Relaxed crystal structures

Mg6Al2O9 (P-31m), relaxed in r2SCAN:
{"group": "P-31m", "cell": {"a": 5.059, "c": 7.085}, "sites": [["Al", "2c", "1/3", "2/3", 0], ["Mg", "6k", 0.6747, 0, 0.3274], ["O", "6k", 0.3674, 0, 0.1562], ["O", "1b", 0, 0, 0.5], ["O", "2d", "1/3", "2/3", 0.5]]}

ScGaAl2O6 (R-3), relaxed in r2SCAN:
{"group": "R-3", "cell": {"a": 4.951, "c": 26.97}, "sites": [["Sc", "6c", 0, 0, 0.3183], ["Al", "6c", 0, 0, 0.0779], ["Ga", "6c", 0, 0, 0.1791], ["Al", "6c", 0, 0, 0.4256], ["O", "18f", 0.6897, 0.9919, 0.1246], ["O", "18f", 0.3144, 0.0282, 0.3788]]}

CoAlO3 (R3c), no spin, relaxed in r2SCAN:
{"group": "R3c", "cell": {"a": 4.759, "c": 12.98}, "sites": [["Co", "6a", 0, 0, 0.346], ["Al", "6a", 0, 0, 0.1491], ["O", "18b", 0.3005, -0.0076, 0.2489]]}

CoAl3O6 (R-3), relaxed in r2SCAN:
{"group": "R-3", "cell": {"a": 4.761, "c": 26.003}, "sites": [["Co", "6c", 0, 0, 0.0772], ["Al", "6c", 0, 0, 0.176], ["Al", "6c", 0, 0, 0.3231], ["Al", "6c", 0, 0, 0.4239], ["O", "18f", 0.6904, -0.0033, 0.1256], ["O", "18f", 0.3021, -0.0039, 0.3751]]}
